Relaxed structures from a DFT study of the aqueous cleavage of the Zn-O bond of Zn(OH)(H2O)2-OIn(OH)2(H2O) (a cluster model of an oxide of In, Ga, Zn or Sn, such as IGZO or ITO) by OH⁻; 3 further explicit waters, hydrolysis

They can include metastable forms and fragments. Learned potentials proposed many of the starting structures.

The reactants' complex (16 H, 1 In, 11 O and 1 Zn atoms, charge -1, singlet), relaxed in B3LYP-D4 in a continuum of water:
29
pbc="F F F"
O 2.16 0.045 3.31
In 1.058 0.495 1.618
O 0.407 2.435 1.119
O 3.009 1.183 0.464
O 0.961 -0.822 -0.056
Zn 0.53 0.161 -1.764
O 2.261 1.028 -2.007
O -0.583 -0.871 -2.962
O -0.754 1.685 -1.125
O -2.674 0.391 0.273
O -2.393 -1.852 -1.347
O -1.067 -2.632 0.996
O -0.875 -0.205 2.219
H 3.065 0.373 3.198
H 1.177 3.008 0.983
H 2.77 1.162 -0.536
H 3.731 0.544 0.573
H 2.186 1.885 -2.451
H -0.072 -1.563 -3.406
H -3.112 -2.263 -1.848
H -1.547 1.254 -0.703
H -0.301 2.113 -0.332
H 0.328 -1.536 0.149
H -2.689 -0.432 -0.267
H -1.713 -1.524 -2.026
H -1.09 -1.803 1.54
H -1.623 -2.44 0.211
H -2.065 0.186 1.034
H -1.085 -0.007 3.143

The products' complex (16 H, 1 In, 11 O and 1 Zn atoms, charge -1, singlet), relaxed in B3LYP-D4 in a continuum of water:
29
pbc="F F F"
O 0.286 -3.155 2.784
In -0.408 -1.579 1.651
O -2.432 -1.133 1.847
O 0.027 -1.985 -0.352
O 0.535 0.253 2.032
Zn 0.803 1.565 -1.464
O 1.794 -0.255 -1.182
O 2.288 2.704 -0.967
O -0.508 1.738 0.113
O -0.322 1.352 -3.008
O -2.865 0.477 -0.275
O -1.606 -0.914 -2.31
O 2.998 0.989 1.033
H 0.054 -3.008 3.714
H -2.957 -1.948 1.861
H 0.299 -2.908 -0.473
H 2.389 -0.078 -0.42
H 1.152 -0.968 -0.868
H 1.986 3.596 -0.744
H 0.34 0.553 2.933
H -0.128 1.243 0.901
H -1.402 1.325 -0.046
H 0.203 1.289 -3.818
H -2.545 -0.054 -1.043
H -2.791 -0.142 0.502
H -1.105 -0.111 -2.63
H -1.008 -1.345 -1.653
H 2.783 1.736 0.412
H 2.14 0.764 1.468
